Relaxed crystal structures

BaGa2O4 (P63), relaxed in r2SCAN:
{"group": "P6_3", "cell": {"a": 10.719, "c": 8.836}, "sites": [["Ba", "2a", 0, 0, 0], ["Ba", "6c", 0.018, 0.5078, 0.4805], ["Ga", "2b", "1/3", "2/3", 0.283], ["Ga", "2b", "1/3", "2/3", 0.7056], ["Ga", "6c", 0.1493, 0.8258, 0.7879], ["Ga", "6c", 0.152, 0.8228, 0.1726], ["O", "2b", "1/3", "2/3", 0.4947], ["O", "6c", 0.0014, 0.6851, 0.6728], ["O", "6c", 0.0072, 0.8327, 0.271], ["O", "6c", 0.0763, 0.7721, 0.9804], ["O", "6c", 0.1696, 0.6672, 0.2295], ["O", "6c", 0.1746, 0.4955, 0.7631]]}

BaIn2O4 (P63), relaxed in r2SCAN:
{"group": "P6_3", "cell": {"a": 11.556, "c": 8.953}, "sites": [["Ba", "2a", 0, 0, 0], ["Ba", "6c", 0.0263, 0.509, 0.4896], ["In", "2b", "1/3", "2/3", 0.2773], ["In", "2b", "1/3", "2/3", 0.7366], ["In", "6c", 0.1463, 0.8258, 0.7841], ["In", "6c", 0.15, 0.82, 0.1767], ["O", "2b", "1/3", "2/3", 0.5072], ["O", "6c", 0.0019, 0.6821, 0.6468], ["O", "6c", 0.0088, 0.8488, 0.279], ["O", "6c", 0.0444, 0.748, 0.9803], ["O", "6c", 0.1531, 0.6483, 0.2299], ["O", "6c", 0.1607, 0.493, 0.789]]}

RaGa2O4 (P63), relaxed in r2SCAN:
{"group": "P6_3", "cell": {"a": 10.83, "c": 9.033}, "sites": [["Ra", "2a", 0, 0, 0], ["Ra", "6c", 0.0133, 0.5062, 0.4803], ["Ga", "2b", "1/3", "2/3", 0.2852], ["Ga", "2b", "1/3", "2/3", 0.6984], ["Ga", "6c", 0.153, 0.8271, 0.789], ["Ga", "6c", 0.1553, 0.825, 0.1753], ["O", "2b", "1/3", "2/3", 0.4922], ["O", "6c", 0.0015, 0.684, 0.6861], ["O", "6c", 0.0064, 0.8286, 0.2668], ["O", "6c", 0.0927, 0.7827, 0.9823], ["O", "6c", 0.1736, 0.6717, 0.2312], ["O", "6c", 0.1772, 0.4967, 0.7554]]}

SrGa2O4 (P63), relaxed in r2SCAN:
{"group": "P6_3", "cell": {"a": 10.497, "c": 8.463}, "sites": [["Sr", "2a", 0, 0, 0], ["Sr", "6c", 0.0238, 0.5119, 0.489], ["Ga", "2b", "1/3", "2/3", 0.2865], ["Ga", "2b", "1/3", "2/3", 0.7261], ["Ga", "6c", 0.144, 0.8231, 0.7902], ["Ga", "6c", 0.1467, 0.8184, 0.1739], ["O", "2b", "1/3", "2/3", 0.5067], ["O", "6c", 0.0009, 0.6875, 0.6556], ["O", "6c", 0.0073, 0.8401, 0.2796], ["O", "6c", 0.0535, 0.7534, 0.9817], ["O", "6c", 0.1609, 0.6573, 0.2346], ["O", "6c", 0.1684, 0.4937, 0.7831]]}

RaAl2O4 (P6322), relaxed in r2SCAN:
{"group": "P6_322", "cell": {"a": 5.274, "c": 8.982}, "sites": [["Ra", "2b", 0, 0, 0.25], ["Al", "4f", "1/3", "2/3", 0.055], ["O", "2c", "1/3", "2/3", 0.25], ["O", "6g", 0.3643, 0, 0]]}
